Relaxed structures: amorphous SiO2/HfO2 with an oxide layer of 75% Ho and 25% B

Each slab has the added oxide between SiO2 below and HfO2 above. Learned potentials melted, quenched and relaxed it. DFT then relaxed only its middle, for up to 12 steps.

A slab (B2Hf24Ho6O108Si24), relaxed in r2SCAN:
164
Lattice="10.5 0 0 0 10.5 0 0 0 29" pbc="T T F"
O 7.79 6.24 5.214
O 10.41 6.859 5.204
O 4.939 6.402 5.266
O 6.233 4.165 5.439
O 9.533 4.225 5.544
O 2.525 7.428 5.589
O 0.733 9.463 5.575
O 2.498 0.951 5.754
O 7.831 2.153 5.836
Si 6.339 5.727 5.769
Si 9.263 5.832 5.797
O 10.414 1.648 5.861
Si 0.988 7.881 5.924
O 5.089 1.95 5.998
Si 1.001 0.464 6.202
Si 6.422 2.822 6.307
Si 9.294 2.764 6.27
Si 3.802 6.824 6.381
Si 3.625 1.691 6.666
O 2.949 3.075 7.152
O 4.55 7.909 7.346
O 3.467 5.588 7.414
O 6.349 5.993 7.376
O 9.305 6.053 7.421
O 0.857 7.606 7.527
O 0.977 0.293 7.808
O 1.061 4.887 7.763
O 3.947 0.714 7.899
O 9.174 3.035 7.893
O 6.599 3.22 7.893
O 7.126 8.416 7.851
Si 2.572 4.368 8.027
Si 5.906 7.375 8.081
Si 0.24 6.236 8.157
O 9.079 9.995 8.539
O 6.504 0.295 8.644
Si 7.905 3.385 8.871
Si 7.565 9.588 8.87
Si 5.018 0.723 9.112
Si 0.058 10.433 9.051
O 2.695 4.081 9.609
O 5.549 7.238 9.647
O 7.971 4.803 9.681
O 0.065 6.5 9.711
O 10.46 1.27 9.944
O 5.01 2.106 10.026
O 0.823 9.343 9.964
O 7.946 2.286 10.064
O 7.379 8.937 10.399
O 4.802 10.306 10.459
Si 6.317 7.8 10.957
Si 2.366 4.067 11.219
Si 7.972 5.195 11.274
Si 0.245 6.333 11.301
Si 5.069 1.173 11.408
Si 0.268 1.602 11.472
O 1.324 2.797 11.544
Si 1.171 9.149 11.529
O 1.529 5.429 11.583
O 7.057 6.485 11.585
Si 7.814 2.324 11.677
O 9.44 5.556 11.835
O 2.72 8.877 11.813
O 0.344 7.817 11.985
O 6.576 1.358 12.078
O 7.482 3.869 12.099
O 3.671 4.1 12.105
O 5.309 8.251 12.143
O 0.708 0.135 12.208
O 9.32 1.86 12.259
O 3.938 1.223 12.493
Si 3.855 8.373 12.878
O 3.431 6.979 13.579
Ho 4.311 4.981 13.932
O 3.87 9.376 14.144
Ho 10.312 0.444 14.439
Hf 3.635 0.873 14.436
O 1.719 1.925 14.604
O 4.245 2.898 14.705
O 0.738 9.078 14.827
O 7.877 2.498 15.038
O 8.472 9.849 14.989
O 5.552 0.806 15.239
O 2.724 5.022 15.365
Ho 2.193 7.463 15.464
O 5.972 4.777 15.604
Hf 5.938 2.718 15.875
Hf 2.545 3.165 16.041
O 0.334 6.553 16.098
Ho 9.516 8.234 16.076
Ho 6.622 9.59 16.092
B 8.454 2.152 16.195
O 7.294 7.422 16.159
O 9.682 1.522 16.342
O 3.023 0.922 16.415
O 3.804 8.105 16.951
Hf 6.579 5.915 17.214
O 7.644 2.306 17.337
O 4.452 3.021 17.295
O 0.476 9.257 17.52
O 1.254 3.612 17.569
O 8.216 9.61 17.672
O 8.202 4.908 17.781
Ho 0.037 5.496 17.935
O 5.307 0.181 18.033
Hf 9.838 0.43 18.133
O 4.657 5.558 18.154
Hf 3.238 0.365 18.251
O 1.237 0.928 18.562
O 1.924 6.807 18.665
Hf 3.97 7.346 18.684
O 6.268 7.492 18.699
O 9.583 7.306 18.839
B 6.085 0.598 19.105
Hf 8.064 3.353 19.245
O 9.611 1.976 19.335
Hf 4.549 3.605 19.251
Hf 0.87 8.391 19.274
Hf 7.926 8.44 19.325
O 3.244 1.929 19.438
O 6.25 1.906 19.439
Hf 1.226 2.788 19.427
O 2.831 9.235 19.481
O 2.751 4.346 19.838
O 6.385 4.441 19.791
O 9.926 4.369 19.777
O 9.746 9.699 19.844
O 6.632 10.038 19.829
O 1.081 3.231 21.442
O 4.579 3.23 21.441
O 8.08 3.23 21.443
O 1.078 8.48 21.443
O 4.58 8.48 21.445
O 8.08 8.48 21.445
O 1.081 0.506 21.637
O 4.583 0.505 21.637
O 8.08 0.504 21.642
O 1.083 5.756 21.635
O 4.58 5.755 21.638
O 8.081 5.754 21.641
Hf 2.831 4.641 21.926
Hf 6.329 4.642 21.926
Hf 9.832 4.642 21.926
Hf 2.83 9.892 21.927
Hf 6.33 9.891 21.931
Hf 9.831 9.891 21.929
Hf 1.082 1.978 23.025
Hf 4.581 1.976 23.025
Hf 8.081 1.977 23.026
Hf 1.082 7.226 23.025
Hf 4.58 7.226 23.027
Hf 8.082 7.226 23.027
O 2.83 3.269 23.398
O 6.327 3.268 23.397
O 9.831 3.268 23.396
O 2.827 8.52 23.397
O 6.33 8.519 23.402
O 9.831 8.516 23.399
O 2.832 0.829 23.451
O 6.33 0.829 23.456
O 9.831 0.829 23.452
O 2.831 6.079 23.454
O 6.329 6.079 23.451
O 9.834 6.076 23.451

A slab (B2Hf24Ho6O108Si24), relaxed in r2SCAN:
164
Lattice="10.5 0 0 0 10.5 0 0 0 29" pbc="T T F"
O 7.074 5.351 5.203
O 8.519 3.264 5.274
O 4.987 6.878 5.363
O 9.658 9.838 5.394
O 0.181 1.954 5.542
O 5.812 2.971 5.641
O 0.359 4.674 5.554
O 2.232 6.563 5.633
O 10.15 7.222 5.566
O 7.643 7.976 5.643
O 3.707 4.437 5.678
Si 7.146 3.866 5.871
Si 6.57 6.749 5.853
Si 9.993 3.36 5.965
Si 3.713 6.039 6.026
Si 0.732 6.16 6.134
Si 9.18 8.419 6.07
Si 0.029 0.477 6.194
O 3.584 1.677 6.286
Si 4.358 3.107 6.375
O 1.559 10.446 6.402
Si 2.772 0.63 7.244
O 6.54 6.491 7.442
O 7.267 3.893 7.496
O 9.779 0.637 7.638
O 9.819 3.483 7.577
O 3.912 6.239 7.629
O 9.44 8.628 7.689
O 0.684 6.24 7.764
O 3.672 9.899 7.846
O 4.418 3.445 7.945
O 2.139 1.494 8.473
Si 8.556 4.02 8.451
Si 5.299 6.483 8.453
Si 9.726 9.904 8.715
O 8.817 5.601 8.774
Si 10.38 5.889 9.122
O 5.05 7.913 9.13
Si 4.708 9.483 9.087
O 6.154 10.231 9.102
O 0.692 9.95 9.387
Si 4.596 3.973 9.452
O 5.583 5.271 9.478
Si 1.342 0.89 9.774
O 8.64 10.206 9.823
O 8.559 3.228 9.854
O 0.355 4.526 9.88
O 3.271 4.552 10.197
O 0.049 7.063 10.218
O 0.306 1.961 10.341
O 5.132 2.695 10.259
Si 7.143 10.261 10.414
Si 9.993 3.367 10.641
O 4.154 9.836 10.567
O 2.207 8.255 10.977
O 2.083 0.526 11.213
O 6.857 1.053 11.323
O 7.069 9.007 11.415
Si 1.068 7.221 11.466
Si 5.918 2.325 11.625
Si 2.897 9.608 11.559
Si 3.048 4.858 11.782
O 1.755 5.831 11.93
O 9.991 3.434 12.214
O 6.709 3.54 12.211
O 2.77 3.342 12.393
O 4.235 5.541 12.625
O 4.725 1.842 12.723
O 0.284 7.817 12.742
Ho 0.7 1.79 12.857
O 6.462 7.033 12.924
O 10.077 10.471 12.861
B 3.465 2.308 13.045
Si 7.015 8.533 12.969
O 3.098 9.384 13.114
Si 10.012 9.013 13.487
Ho 6.211 4.987 13.631
Ho 4.344 7.622 13.748
O 8.464 8.605 13.714
O 5.887 9.335 13.826
O 2.725 1.708 13.997
O 0.167 1.841 14.935
O 5.635 3.341 14.977
O 0.154 9.222 15.027
Ho 5.45 0.614 15.157
O 5.234 6.262 15.159
O 2.766 7.328 15.441
O 7.583 0.707 15.674
B 4.523 3.237 15.719
Hf 9.538 0.451 15.759
O 3.493 4.193 15.855
Hf 2.026 9.092 15.998
O 3.854 9.748 16.028
Ho 1.99 2.396 16.108
O 4.213 2.04 16.296
Hf 3.986 6.032 16.602
O 1.493 0.479 17.114
O 9.364 1.655 17.32
O 5.661 0.183 17.532
O 0.883 3.664 17.455
O 8.979 9.723 17.463
O 5.139 7.605 17.559
O 8.88 4.886 17.754
Hf 7.483 0.744 17.938
O 2.257 8.633 17.905
O 5.253 5.065 17.951
Hf 4.299 9.328 18.102
O 2.32 5.904 18.185
Hf 9.603 3.195 18.451
O 3.136 2.451 18.773
O 7.385 2.528 18.755
O 7.56 7.534 19.149
Hf 1.796 0.84 19.186
Hf 1.965 4.03 19.165
O 10.38 7.472 19.204
Ho 5.352 3.288 19.265
Hf 8.902 6.013 19.301
Hf 5.659 6.559 19.286
Hf 9.097 9.069 19.286
Hf 2.004 7.329 19.455
O 0.604 2.403 19.62
O 3.957 7.745 19.711
O 7.504 10.242 19.703
O 3.514 10.351 19.693
O 0.124 4.888 19.838
O 0.284 10.087 19.82
O 3.789 4.774 19.946
O 7.072 5.049 19.877
O 1.976 1.087 21.458
O 5.481 1.084 21.457
O 8.979 1.087 21.461
O 1.976 6.338 21.459
O 5.481 6.334 21.454
O 8.982 6.335 21.455
O 5.48 3.807 21.648
O 1.98 3.808 21.654
O 8.98 3.807 21.656
O 1.979 9.059 21.656
O 5.481 9.056 21.651
O 8.979 9.058 21.651
Hf 0.23 4.923 21.943
Hf 3.73 4.922 21.939
Hf 7.23 4.921 21.937
Hf 0.228 10.174 21.943
Hf 3.73 10.171 21.94
Hf 7.23 10.173 21.941
Hf 1.979 2.335 23.043
Hf 5.479 2.336 23.04
Hf 8.979 2.335 23.047
Hf 1.978 7.586 23.044
Hf 5.48 7.584 23.04
Hf 8.979 7.585 23.041
O 0.229 1.041 23.418
O 3.729 1.039 23.412
O 7.23 1.041 23.417
O 0.227 6.29 23.417
O 3.731 6.288 23.413
O 7.231 6.29 23.41
O 0.23 3.484 23.47
O 3.73 3.481 23.466
O 7.226 3.483 23.468
O 0.227 8.733 23.468
O 3.73 8.73 23.467
O 7.228 8.732 23.468

A slab (B2Hf24Ho6O108Si24), relaxed in r2SCAN:
164
Lattice="10.5 0 0 0 10.5 0 0 0 29" pbc="T T F"
O 1.726 0.815 5.239
O 8.563 4.352 5.293
O 4.494 1.259 5.438
O 8.873 7.211 5.373
O 9.904 9.843 5.361
O 7.326 1.817 5.563
O 9.898 2.016 5.598
O 2.766 3.223 5.621
O 5.592 3.574 5.845
Si 0.227 0.651 5.902
Si 2.967 1.622 5.932
Si 8.208 5.837 5.949
O 6.58 5.995 5.902
Si 8.563 2.838 5.979
Si 5.797 2.002 6.106
O 1.761 5.754 6.125
Si 9.53 8.482 6.188
Si 2.728 4.519 6.574
Si 5.654 4.928 6.71
O 0.451 7.987 6.742
O 4.114 5.325 6.836
Si 1.43 6.865 7.276
O 8.553 8.902 7.401
O 0.432 0.506 7.517
O 2.876 1.287 7.526
O 8.64 5.703 7.52
O 8.455 3.114 7.592
O 5.712 1.647 7.677
O 2.737 7.598 7.907
O 2.188 3.916 7.989
O 6.353 4.644 8.156
Si 7.969 4.474 8.367
Si 1.719 0.686 8.501
O 0.811 6.047 8.528
O 6.681 10.021 8.819
Si 8.082 9.222 8.899
Si 5.954 0.961 9.101
O 2.109 9.76 9.152
Si 1.827 4.868 9.265
Si 2.726 8.29 9.382
O 7.872 7.849 9.727
O 4.507 0.652 9.848
O 1.364 1.634 9.766
O 9.044 10.236 9.761
O 6.563 2.17 9.945
O 8.244 4.567 9.933
O 4.228 8.322 10.007
O 3.256 4.892 10.062
O 0.654 4.285 10.218
O 1.832 7.508 10.517
Ho 5.239 3.716 10.578
Si 7.753 7.757 11.35
Si 1.306 1.357 11.362
Si 9.036 10.498 11.378
Si 4.2 0.668 11.451
Si 8.222 4.78 11.558
Si 4.702 8.262 11.562
O 6.178 7.652 11.744
O 0.085 0.389 11.794
O 2.634 0.566 11.803
Si 0.641 4.236 11.812
O 8.378 6.371 11.858
O 4.774 2.078 12.006
O 8.513 9.045 11.966
O 8.264 1.195 12.112
O 6.824 4.137 12.065
Si 2.048 7.054 12.072
O 4.829 9.805 12.116
O 1.275 2.771 12.197
O 9.573 4.196 12.278
O 1.478 5.531 12.398
O 3.65 7.299 12.362
O 1.211 8.095 12.961
Ho 6.595 1.914 13.406
B 0.875 8.629 14.168
O 7.411 0.191 14.321
Ho 9.404 1.011 14.345
O 10.37 9.552 14.281
O 4.909 0.88 14.67
O 0.182 3.045 14.846
O 8.037 2.728 14.927
O 4.036 3.07 14.871
B 3.945 1.695 15.073
O 7.224 5.239 15.223
O 1.33 8.161 15.37
Ho 5.97 9.566 15.43
O 7.631 8.064 15.57
O 2.764 1.328 15.749
Hf 1.989 3.358 15.692
Hf 9.184 4.162 15.774
O 4.16 8.381 15.752
O 2.947 5.126 15.94
Ho 5.234 4.538 16.126
Si 7.561 6.559 16.132
Ho 9.744 8.688 16.264
O 9.143 0.351 16.498
O 9.123 6.247 16.508
Hf 2.707 8.389 16.974
O 0.545 4.253 17.085
O 6.135 2.888 17.245
O 6.356 6.437 17.238
O 6.465 10.467 17.365
O 8.734 3.361 17.491
O 1.224 10.048 17.468
Hf 7.881 1.492 17.558
O 2.55 3.057 17.607
O 1.155 6.914 17.596
Hf 2.417 5.295 17.902
Hf 2.637 1.081 17.98
O 3.769 9.84 18.053
O 4.405 4.718 18.265
O 3.606 7.037 18.301
O 9.369 8.579 18.496
O 9.354 1.444 18.996
Hf 10.211 3.567 18.989
Hf 5.448 6.589 19.038
Hf 5.45 3.18 19.106
Hf 10.371 6.917 19.124
Hf 0.013 10.209 19.119
Hf 5.439 10.297 19.066
O 4.202 1.554 19.158
O 9.306 5.206 19.325
O 1.387 1.308 19.522
O 6.725 1.477 19.507
O 6.198 8.435 19.516
O 1.353 4.912 19.58
O 6.468 4.926 19.658
O 1.147 8.508 19.704
O 0.1 3.215 21.225
O 5.35 3.215 21.231
O 0.098 6.716 21.226
O 5.347 6.718 21.231
O 0.097 10.215 21.226
O 5.346 10.216 21.232
O 2.629 3.216 21.425
O 7.877 3.217 21.428
O 2.626 6.715 21.425
O 7.875 6.719 21.429
O 2.625 10.216 21.426
O 7.875 10.217 21.429
Hf 1.514 1.466 21.709
Hf 6.764 1.467 21.717
Hf 1.516 4.964 21.71
Hf 6.765 4.967 21.715
Hf 1.513 8.465 21.71
Hf 6.762 8.467 21.718
Hf 4.1 3.215 22.815
Hf 9.352 3.216 22.813
Hf 4.098 6.714 22.815
Hf 9.351 6.716 22.813
Hf 4.097 10.215 22.816
Hf 9.351 10.216 22.813
O 0.146 1.467 23.181
O 2.953 1.467 23.238
O 5.395 1.465 23.188
O 8.206 1.467 23.241
O 0.147 4.964 23.18
O 2.954 4.966 23.239
O 5.395 4.965 23.185
O 8.207 4.968 23.241
O 0.146 8.466 23.183
O 2.953 8.466 23.237
O 5.394 8.466 23.19
O 8.206 8.468 23.242

A slab (B2Hf24Ho6O108Si24), relaxed in r2SCAN:
164
Lattice="10.5 0 0 0 10.5 0 0 0 29" pbc="T T F"
O 0.976 9.902 5.348
O 9.453 1.031 5.356
O 2.692 1.472 5.368
O 3.424 9.337 5.541
O 3.265 4.152 5.591
O 4.354 6.725 5.614
O 9.105 8.671 5.555
O 8.498 3.562 5.737
Si 9.963 10.041 5.867
O 0.69 3.065 5.986
O 5.934 4.643 6.026
Si 2.359 10.477 5.963
Si 2.338 2.895 6.118
O 8.193 6.123 6.081
Si 9.647 2.476 6.151
Si 4.397 5.188 6.229
Si 4.208 8.184 6.361
Si 7.524 4.675 6.466
O 5.645 8.907 6.639
Si 8.807 7.499 6.688
O 9.979 10.101 7.489
O 2.252 0.192 7.595
O 10.143 7.243 7.551
O 9.347 2.107 7.714
O 2.799 2.696 7.675
O 3.351 7.867 7.714
O 7.481 0.161 7.841
O 3.961 5.355 7.797
O 7.769 8.031 7.795
Si 6.704 9.219 7.824
O 7.533 4.379 8.052
Si 9.003 0.622 8.271
Si 2.952 1.328 8.54
Si 3.072 6.487 8.55
O 1.5 6.109 8.683
O 4.458 0.77 8.803
Si 0.208 7.012 9.054
O 5.833 9.154 9.194
Si 6.912 4.319 9.543
O 5.822 5.467 9.699
O 0.369 8.506 9.659
O 9.472 0.358 9.791
O 2.204 1.622 9.91
O 6.412 2.846 10.006
O 3.639 6.75 10.034
Si 5.082 10.331 10.001
O 9.964 6.205 10.249
O 8.068 4.611 10.602
Si 10.271 9.678 10.589
Si 5.031 6.371 10.797
O 6.247 0.478 10.956
O 3.831 9.891 10.979
Si 1.948 2.359 11.312
O 5.895 7.579 11.328
Si 6.669 2.022 11.408
O 2.555 3.832 11.386
Si 9.087 5.504 11.414
O 1.089 10.175 11.436
O 0.363 2.302 11.505
O 8.258 2.104 11.82
O 9.282 9.266 11.782
O 4.595 5.397 12.034
Si 2.629 10.254 12.003
O 2.743 1.38 12.407
Si 9.613 2.722 12.434
O 9.752 4.377 12.444
Si 3.149 4.868 12.504
O 8.456 6.495 12.511
Ho 7.398 8.387 12.559
O 5.785 2.429 12.651
O 2.135 6.127 12.659
O 2.496 9.396 13.339
Ho 10.454 9.697 13.72
O 0.227 7.566 13.815
O 9.95 2.017 13.886
O 3.306 4.098 13.916
Si 1.453 6.569 14.082
O 5.768 8.114 14.098
Ho 4.457 2.182 14.271
O 8.411 9.278 14.365
Ho 9.219 5.682 14.579
O 8.633 3.695 14.925
O 0.9 5.248 14.857
Ho 3.905 8.856 14.901
B 9.598 2.776 15.074
O 2.616 7.059 15.111
B 6.141 7.244 15.079
O 4.229 0.342 15.16
O 7.45 6.909 15.258
Ho 3.097 5.02 15.941
O 10.39 9.83 15.924
O 5.147 6.857 15.981
O 4.611 3.326 16.131
O 10.316 2.566 16.195
Hf 8.622 8.57 16.216
O 9.796 7.027 16.388
O 7.03 8.201 17.6
O 6.753 1.782 17.738
O 1.648 4.911 17.718
O 1.659 1.454 17.815
O 6.844 4.937 17.843
Hf 0.464 10.249 17.762
Hf 5.551 3.32 17.877
O 9.659 4.824 17.938
O 1.514 8.394 17.862
O 4.236 5.156 17.977
Hf 5.691 6.65 17.979
Hf 0.089 2.988 18.132
Hf 0.256 6.557 18.104
O 9.38 9.027 18.211
O 9.598 1.125 18.389
O 4.273 7.437 19.05
O 3.856 10.235 19.075
O 3.993 2.967 19.186
Hf 7.848 1.547 19.345
Hf 2.831 1.333 19.425
Hf 2.803 4.795 19.381
Hf 8.192 4.909 19.394
Hf 7.952 8.39 19.433
Hf 2.779 8.587 19.427
O 9.309 6.736 19.51
O 9.185 3.156 19.646
O 1.485 3.24 19.83
O 1.646 6.575 19.817
O 6.761 6.681 19.837
O 6.683 3.279 19.891
O 1.365 10.229 19.877
O 7.11 10.188 19.884
O 2.674 1.449 21.529
O 7.924 1.448 21.53
O 2.673 4.943 21.527
O 7.923 4.945 21.531
O 2.672 8.448 21.524
O 7.921 8.446 21.529
O 5.395 1.444 21.718
O 0.146 1.452 21.725
O 0.144 4.947 21.722
O 5.395 4.941 21.723
O 0.144 8.448 21.724
O 5.394 8.442 21.721
Hf 1.263 3.199 22.013
Hf 6.513 3.193 22.011
Hf 1.258 6.697 22.008
Hf 6.509 6.693 22.012
Hf 1.26 10.199 22.011
Hf 6.511 10.194 22.011
Hf 3.928 1.442 23.112
Hf 9.176 1.448 23.116
Hf 3.924 4.94 23.112
Hf 9.176 4.945 23.115
Hf 3.922 8.442 23.109
Hf 9.172 8.446 23.114
O 2.632 3.197 23.488
O 5.074 3.189 23.537
O 7.881 3.196 23.488
O 10.324 3.199 23.541
O 2.628 6.698 23.48
O 5.069 6.691 23.536
O 7.878 6.699 23.487
O 10.32 6.695 23.537
O 2.63 10.194 23.484
O 5.071 10.193 23.534
O 7.879 10.197 23.486
O 10.321 10.198 23.536

A slab (B2Hf24Ho6O108Si24), relaxed in r2SCAN:
164
Lattice="10.5 0 0 0 10.5 0 0 0 29" pbc="T T F"
O 9.097 1.572 5.142
O 8.231 4.339 5.23
O 7.171 6.848 5.232
O 8.261 9.441 5.287
O 0.413 10.182 5.531
Si 9.341 0.075 5.793
Si 8.939 3.014 5.933
O 5.529 4.785 5.902
Si 7.1 5.345 5.912
Si 7.196 8.347 5.919
O 5.653 8.899 5.937
O 3.192 10.084 5.883
O 5.599 0.946 6.116
O 10.487 3.394 6.444
O 2.897 3.779 6.355
Si 4.717 10.113 6.503
Si 1.708 10.411 6.514
O 1.726 1.472 6.953
O 7.702 2.66 6.957
Si 1.526 3.075 7.018
Si 4.393 4.19 6.96
Si 6.295 1.896 7.254
O 9.164 0.213 7.41
O 7.702 8.119 7.449
O 7.541 5.536 7.472
O 5.116 2.912 7.656
O 1.435 9.415 7.771
O 4.487 10.1 8.112
O 4.138 5.215 8.193
O 6.744 0.899 8.446
Si 7.386 6.855 8.415
O 1.603 3.578 8.552
Si 8.28 0.438 8.731
O 5.848 6.997 8.914
Si 1.471 9.161 9.351
O 9.177 1.517 9.53
Si 4.919 5.802 9.486
O 8.509 7.073 9.58
Si 4.057 10.457 9.623
O 10.444 9.086 9.728
O 8.035 9.678 9.729
O 2.182 7.849 9.94
O 2.449 10.34 9.915
O 4.317 1.49 10.085
Si 1.381 3.902 10.109
O 5.895 4.711 10.161
O 1.333 5.487 10.298
Si 9.029 8.494 10.274
O 4.961 9.492 10.515
O 0.014 3.324 10.736
O 3.899 6.175 10.665
Si 9.177 2.427 10.834
O 7.771 3.214 10.862
Si 2.353 6.58 10.903
O 2.673 3.372 10.957
Si 3.788 2.305 11.372
Si 6.466 3.943 11.433
O 6.576 7.657 11.788
O 9.268 8.391 11.838
Si 5.457 8.771 11.85
O 5.246 2.924 11.971
O 9.2 1.616 12.235
O 2.033 6.662 12.483
O 3.314 1.427 12.656
O 6.912 4.769 12.738
O 4.117 8.3 12.658
O 6.134 9.851 12.944
Ho 7.867 8.38 13.358
Ho 5.355 1.224 13.692
Si 9.083 2.18 13.765
O 9.159 3.854 13.866
Si 7.927 4.947 13.992
Si 1.889 6.89 14.074
O 8.445 6.451 14.207
Ho 1.924 0.503 14.267
O 7.573 1.838 14.306
O 1.366 8.438 14.428
O 10.465 1.724 14.457
Hf 4.451 8.417 14.552
O 0.911 5.809 14.786
O 3.939 10.301 14.795
O 6.246 7.808 14.881
O 3.316 6.806 14.962
O 5.111 2.362 15.416
O 7.073 4.714 15.379
O 2.154 1.86 15.844
Ho 0.554 3.673 15.834
Ho 0.005 7.489 16.061
O 8.533 8.48 16.097
Hf 6.973 2.72 16.252
Hf 7.265 6.724 16.27
O 8.953 2.818 16.622
O 2.88 4.245 16.56
O 9.249 5.816 16.694
Hf 3.737 2.449 16.947
O 6.896 0.828 17.066
O 5.421 6.53 17.128
Hf 3.434 6.057 17.219
O 1.714 7.094 17.273
B 5.866 0.03 17.52
O 4.591 0.523 17.723
O 5.689 3.442 17.68
O 6.267 9.211 17.741
O 9.654 0.412 17.968
O 0.308 3.939 18.009
Hf 8.538 9.323 18.036
O 7.624 7.085 18.387
O 10.08 7.93 18.418
Hf 9.394 2.283 18.588
Hf 9.295 5.853 18.653
O 3.715 7.635 18.685
O 2.808 2.362 18.805
O 8.221 4.188 18.999
O 2.79 5.397 19.047
Hf 5.627 7.654 19.147
Hf 1.712 7.527 19.315
Hf 1.659 3.85 19.529
Hf 6.305 3.819 19.588
O 1.852 9.397 19.61
Ho 3.48 0.346 19.729
O 7.812 1.764 19.835
O 7.882 9.849 19.891
O 5.624 5.699 19.983
O 0.339 5.809 19.997
O 0.232 2.392 20.071
O 5.132 9.344 20.136
O 5.237 2.26 20.163
B 7.536 0.543 20.391
O 1.583 0.526 21.681
O 6.835 0.534 21.688
O 1.585 4.03 21.682
O 6.835 4.024 21.688
O 1.585 7.528 21.686
O 6.834 7.528 21.687
O 4.307 0.529 21.877
O 9.556 0.528 21.877
O 4.307 4.027 21.88
O 9.557 4.029 21.879
O 4.308 7.527 21.881
O 9.556 7.529 21.88
Hf 0.172 2.279 22.163
Hf 5.425 2.278 22.173
Hf 0.173 5.779 22.169
Hf 5.422 5.777 22.17
Hf 0.172 9.278 22.167
Hf 5.422 9.28 22.168
Hf 2.835 0.527 23.266
Hf 8.088 0.528 23.271
Hf 2.835 4.026 23.269
Hf 8.088 4.027 23.272
Hf 2.837 7.527 23.27
Hf 8.087 7.528 23.271
O 1.541 2.279 23.636
O 1.541 5.779 23.643
O 6.792 5.779 23.643
O 1.542 9.282 23.641
O 6.792 9.282 23.641
O 3.983 2.276 23.695
O 6.792 2.281 23.651
O 9.236 2.277 23.692
O 3.983 5.777 23.695
O 9.234 5.778 23.694
O 3.982 9.277 23.692
O 9.234 9.278 23.695

A slab (B2Hf24Ho6O108Si24), relaxed in r2SCAN:
164
Lattice="10.5 0 0 0 10.5 0 0 0 29" pbc="T T F"
O 8.393 4.509 5.133
O 8.244 7.063 5.123
O 7.973 9.884 5.207
O 0.347 5.81 5.344
O 7.394 2.097 5.475
O 5.726 4.216 5.608
O 3.001 4.612 5.637
Si 9.213 5.822 5.659
O 9.852 1.128 5.811
Si 7.237 3.66 5.912
Si 8.248 0.815 5.984
Si 8.273 8.459 5.964
O 0.649 3.451 6.055
Si 1.443 4.853 6.147
O 4.195 2.248 6.244
Si 4.308 3.884 6.331
O 9.821 8.393 6.401
Si 0.405 1.994 6.691
O 1.873 1.411 6.942
O 1.326 9.439 7.211
Si 3.43 1.327 7.332
O 9.158 5.789 7.286
O 7.431 8.527 7.38
O 3.8 10.243 7.436
O 7.784 0.582 7.537
O 7.485 3.846 7.524
O 1.698 5.361 7.678
Si 0.031 8.687 7.804
O 4.382 4.26 7.935
O 3.086 7.684 7.998
O 10.147 2.132 8.087
Si 2.68 9.255 8.059
Si 8.338 4.94 8.382
Si 7.905 9.722 8.418
Si 1.965 6.646 8.617
O 0.535 7.417 8.674
O 9.495 9.501 8.748
O 3.798 1.893 8.804
Si 4.023 3.411 9.267
O 9.445 4.231 9.378
Si 9.855 2.643 9.544
O 7.355 5.611 9.486
O 2.299 9.806 9.564
O 7.038 9.667 9.751
O 8.498 1.877 10.043
O 2.631 3.808 9.97
O 2.278 6.307 10.166
O 0.476 2.187 10.527
O 5.124 3.634 10.456
Si 2.335 4.966 11.047
Si 7.548 5.338 11.074
Si 6.71 10.14 11.247
Ho 1.567 0.55 11.305
O 6.471 1.244 11.333
Si 7.813 2.146 11.456
O 7.724 3.792 11.637
O 5.274 9.499 11.645
O 8.512 6.432 11.727
O 6.056 5.675 11.784
Si 5.005 4.393 11.895
O 1.008 4.682 11.916
O 3.568 5.065 12.102
O 7.708 9.496 12.362
O 3.002 9.928 12.734
O 1.661 2.434 12.772
B 0.853 3.459 12.791
O 0.353 9.996 12.843
O 8.463 1.677 12.859
Ho 6.853 7.565 13.023
O 5.344 3.397 13.128
Si 4.559 9.9 13.062
Ho 10.144 6.027 13.239
O 10.261 3.826 13.586
O 1.325 7.156 13.671
O 4.941 0.834 13.751
O 7.67 5.424 14.043
O 5.134 8.683 13.999
Hf 1.694 8.991 14.055
Ho 9.12 10.267 14.15
Si 4.941 2.354 14.329
Ho 8.292 3.288 14.278
O 8.63 7.735 14.352
O 3.554 2.72 15.088
Si 8.093 6.448 15.251
O 9.228 1.773 15.444
O 6.153 2.502 15.426
O 0.375 9.41 15.435
O 3.127 9.31 15.544
O 6.968 9.834 15.556
O 9.422 5.64 15.761
O 6.62 6.882 15.822
Hf 4.952 9.063 16.106
O 4.269 4.961 16.22
Si 3.122 3.795 16.268
O 1.548 4.123 16.375
B 7.709 9.623 16.656
O 8.988 10.069 16.771
O 4.935 0.231 17.348
Hf 9.425 1.619 17.333
Hf 0.172 5.423 17.415
Hf 5.605 5.865 17.4
Hf 0.479 9.299 17.44
Hf 5.69 2.241 17.487
O 4.521 7.611 17.457
O 10.116 7.423 17.588
O 0.699 0.807 17.745
O 3.6 3.033 17.706
O 7.174 8.935 17.745
O 9.375 3.618 17.854
O 7.611 6.141 18.043
O 7.455 1.35 18.097
O 6.432 3.986 18.071
O 2.066 5.909 18.076
O 2.154 9.031 18.629
Ho 3.059 0.673 18.984
Hf 8.508 7.657 19.065
Hf 3.244 7.368 19.164
O 9.853 9.389 19.211
Hf 6.355 10.258 19.18
Hf 8.068 4.501 19.263
O 4.63 5.732 19.273
O 5.132 1.733 19.425
Hf 2.677 4.195 19.417
O 9.888 5.553 19.388
O 1.895 2.402 19.711
O 4.703 9.328 19.698
O 7.345 8.872 20.274
O 2.114 5.977 20.389
O 7.363 6.198 20.542
O 8.857 3.418 20.875
O 9.488 7.528 20.877
O 3.765 3.933 21.078
O 3.782 0.553 21.238
O 6.396 0.551 21.187
O 9.103 0.656 21.216
O 6.293 3.998 21.197
O 3.832 7.403 21.202
Hf 10.19 9.463 21.152
O 1.011 4.026 21.421
Hf 0.341 6.022 21.404
Hf 5.272 2.28 21.574
Hf 5.378 5.813 21.604
O 1.083 0.367 21.745
Hf 10.44 2.224 21.681
Hf 5.179 9.492 21.917
O 1.104 7.97 21.951
Hf 7.954 7.234 22.275
O 5.978 7.761 22.406
Hf 7.865 3.926 22.599
O 9.257 5.659 22.611
Hf 2.559 4.029 22.723
O 8.693 9.134 22.714
Hf 7.733 0.613 22.752
Hf 2.658 0.749 22.885
Hf 2.799 7.375 22.86
O 3.905 2.35 23.114
O 6.626 2.365 23.082
O 3.984 5.641 23.123
O 6.827 5.6 23.101
O 9.101 2.283 23.233
O 1.529 5.784 23.165
O 1.428 2.358 23.286
O 3.36 9.33 23.309
O 6.116 10.17 23.492
